Relaxed crystal structures

Cd2OS (Pmc21), relaxed in HSE06:
{"group": "Pmc2_1", "cell": {"a": 3.889, "b": 6.666, "c": 6.286}, "sites": [["Cd", "2a", 0, 0.3687, 0], ["Cd", "2b", 0.5, 0.8118, 0.9331], ["O", "2a", 0, 0.334, 0.3468], ["S", "2b", 0.5, 0.8173, 0.3398]]}

Cd2OS (Pmn21), relaxed in HSE06:
{"group": "Pmn2_1", "cell": {"a": 3.829, "b": 6.853, "c": 6.154}, "sites": [["Cd", "2a", 0, 0.0402, 0], ["Cd", "2a", 0, 0.3924, 0.4301], ["O", "2a", 0, 0.0799, 0.3586], ["S", "2a", 0, 0.3847, 0.8433]]}

AgBiOS (Pmn21), relaxed in HSE06:
{"group": "Pmn2_1", "cell": {"a": 3.918, "b": 9.226, "c": 4.037}, "sites": [["Bi", "2a", 0, 0.1327, 0.045], ["O", "2a", 0, 0.0017, 0.5017], ["Ag", "2a", 0, 0.4773, 0.5865], ["S", "2a", 0, 0.6995, -0.0434]]}

CuSbOS (Pmn21), relaxed in HSE06:
{"group": "Pmn2_1", "cell": {"a": 3.75, "b": 8.504, "c": 3.97}, "sites": [["Sb", "2a", 0, 0.142, 0.078], ["O", "2a", 0, -0.0021, 0.482], ["Cu", "2a", 0, 0.5101, 0.452], ["S", "2a", 0, 0.6699, -0.0699]]}

La2PdO2S2 (Immm), relaxed in HSE06:
{"group": "Immm", "cell": {"a": 3.765, "b": 4.178, "c": 17.2}, "sites": [["Pd", "2a", 0, 0, 0], ["S", "4j", 0.5, 0, 0.0856], ["La", "4j", 0.5, 0, 0.3232], ["O", "4i", 0, 0, 0.2443]]}

Bi2PdO2S2 (Immm), relaxed in HSE06:
{"group": "Immm", "cell": {"a": 3.6, "b": 4.09, "c": 17.279}, "sites": [["Pd", "2a", 0, 0, 0], ["S", "4j", 0.5, 0, 0.0885], ["Bi", "4j", 0.5, 0, 0.3234], ["O", "4i", 0, 0, 0.2437]]}

Bi2PtO2S2 (Immm), relaxed in HSE06:
{"group": "Immm", "cell": {"a": 3.603, "b": 4.119, "c": 17.097}, "sites": [["Pt", "2a", 0, 0, 0], ["S", "4j", 0.5, 0, 0.088], ["Bi", "4j", 0.5, 0, 0.3238], ["O", "4i", 0, 0, 0.2428]]}

Cd2OS (C222), relaxed in HSE06:
{"group": "C222", "cell": {"a": 16.279, "b": 5.483, "c": 5.466}, "sites": [["O", "2a", 0, 0, 0], ["O", "4f", 0.1642, 0, 0.5], ["S", "2c", 0.5, 0, 0.5], ["S", "4e", 0.3293, 0, 0], ["Cd", "8l", 0.084, 0.2066, 0.2413], ["Cd", "4k", 0.25, 0.25, 0.6891]]}
